Relaxed crystal structures

GeV2O7 (Cmmm), relaxed in r2SCAN+rVV10:
{"group": "Cmmm", "cell": {"a": 5.941, "b": 10.612, "c": 3.449}, "sites": [["Ge", "2a", 0, 0, 0], ["V", "4i", 0, 0.2833, 0], ["O", "2d", 0, 0, 0.5], ["O", "4j", 0, 0.3322, 0.5], ["O", "8p", 0.1939, 0.1466, 0]]}

GeV2O7 (Pa-3), relaxed in r2SCAN+rVV10:
{"group": "Pa-3", "cell": {"a": 8.314}, "sites": [["Ge", "4a", 0, 0, 0], ["V", "8c", 0.3773, 0.3773, 0.3773], ["O", "4b", 0.5, 0.5, 0.5], ["O", "24d", 0.391, 0.4362, 0.1844]]}

GeV2O7 (P-421m), relaxed in r2SCAN+rVV10:
{"group": "P-42_1m", "cell": {"a": 8.166, "c": 4.214}, "sites": [["Ge", "2a", 0, 0, 0], ["V", "4e", 0.1476, 0.3524, 0.8664], ["O", "2c", 0, 0.5, 0.7573], ["O", "4e", 0.1478, 0.3522, 0.2426], ["O", "8f", 0.0902, 0.1504, 0.7601]]}

GeV2O7 (C2/c), relaxed in r2SCAN+rVV10:
{"group": "C2/c", "cell": {"a": 16.131, "b": 4.594, "c": 5.258, "beta": 90.44}, "sites": [["Ge", "4c", 0.25, 0.25, 0], ["V", "8f", 0.4001, 0.241, 0.6569], ["O", "8f", 0.2907, 0.5793, 0.2006], ["O", "8f", 0.3541, 0.072, 0.0072], ["O", "8f", 0.4243, 0.5639, 0.9112], ["O", "4e", 0.5, 0.1082, 0.75]]}

GeV2O7 (R-3c), relaxed in r2SCAN+rVV10:
{"group": "R-3c", "cell": {"a": 5.017, "c": 40.983}, "sites": [["Ge", "6b", 0, 0, 0], ["V", "12c", 0, 0, 0.2071], ["O", "6a", 0, 0, 0.25], ["O", "36f", 0.0093, 0.3919, 0.1399]]}

GeV2O7 (P21/c), relaxed in r2SCAN+rVV10:
{"group": "P2_1/c", "cell": {"a": 16.225, "b": 4.574, "c": 5.258, "beta": 90.8}, "sites": [["Ge", "4e", 0.0726, 0.0059, 0.8496], ["V", "4e", 0.2225, 0.99, 0.5123], ["V", "4e", 0.4215, 0.9855, 0.6952], ["O", "4e", 0.0315, 0.679, 0.6452], ["O", "4e", 0.1143, 0.326, 0.0542], ["O", "4e", 0.1756, 0.8207, 0.8595], ["O", "4e", 0.2471, 0.3128, 0.7685], ["O", "4e", 0.3216, 0.8551, 0.6077], ["O", "4e", 0.3993, 0.3121, 0.4406], ["O", "4e", 0.4673, 0.8215, 0.3408]]}

GeV2O7 (P21/c), relaxed in r2SCAN+rVV10:
{"group": "P2_1/n", "cell": {"a": 5.175, "b": 6.871, "c": 8.231, "beta": 88.42}, "sites": [["Ge", "2a", 0, 0, 0], ["V", "4e", 0.5212, 0.2903, 0.8782], ["O", "4e", 0.3059, 0.1319, 0.9546], ["O", "4e", 0.8206, 0.1894, 0.8822], ["O", "4e", 0.447, 0.3511, 0.6867], ["O", "2d", 0.5, 0.5, 0]]}

GeV2O7 (P21/c), relaxed in r2SCAN+rVV10:
{"group": "P2_1/n", "cell": {"a": 16.54, "b": 4.601, "c": 5.178, "beta": 89.88}, "sites": [["Ge", "4e", 0.3951, 0.2454, 0.7077], ["V", "4e", 0.4129, 0.7256, 0.2103], ["V", "4e", 0.243, 0.2029, 0.0113], ["O", "4e", 0.2859, 0.5733, 0.2017], ["O", "4e", 0.2903, 0.4217, 0.6944], ["O", "4e", 0.3485, 0.0807, 0.0075], ["O", "4e", 0.3515, 0.9286, 0.5118], ["O", "4e", 0.422, 0.5722, 0.9146], ["O", "4e", 0.4253, 0.4336, 0.4058], ["O", "4e", 0.4968, 0.0977, 0.7507]]}

GeV2O7 (C2/c), relaxed in r2SCAN:
{"group": "C2/c", "cell": {"a": 16.17, "b": 4.608, "c": 5.283, "beta": 90.55}, "sites": [["Ge", "4c", 0.25, 0.25, 0], ["V", "8f", 0.3998, 0.2411, 0.6582], ["O", "8f", 0.2908, 0.5789, 0.2025], ["O", "8f", 0.3539, 0.0707, 0.0078], ["O", "8f", 0.4237, 0.5629, 0.9148], ["O", "4e", 0.5, 0.1108, 0.75]]}

GeV2O7 (R-3c), relaxed in r2SCAN:
{"group": "R-3c", "cell": {"a": 5.091, "c": 40.967}, "sites": [["Ge", "6b", 0, 0, 0], ["V", "12c", 0, 0, 0.207], ["O", "6a", 0, 0, 0.25], ["O", "36f", 0.0087, 0.4036, 0.1399]]}

GeV2O7 (Pnma), relaxed in r2SCAN+rVV10:
{"group": "Pmcn", "cell": {"a": 16.292, "b": 4.588, "c": 5.25}, "sites": [["Ge", "4a", 0, 0, 0], ["V", "8d", 0.149, 0.9905, 0.6548], ["O", "8d", 0.04, 0.3283, 0.1994], ["O", "8d", 0.1037, 0.8217, 0.0041], ["O", "8d", 0.1722, 0.3113, 0.9085], ["O", "4c", 0.25, 0.8618, 0.7286]]}

GeV2O7 (P21/c), relaxed in r2SCAN+rVV10:
{"group": "P2_1/c", "cell": {"a": 4.683, "b": 7.72, "c": 6.945, "beta": 105.13}, "sites": [["Ge", "2a", 0, 0, 0], ["V", "4e", 0.3901, 0.1166, 0.6857], ["O", "2d", 0.5, 0, 0.5], ["O", "4e", 0.1417, 0.4984, 0.2719], ["O", "4e", 0.2432, 0.1896, 0.1021], ["O", "4e", 0.3033, 0.6514, 0.626]]}
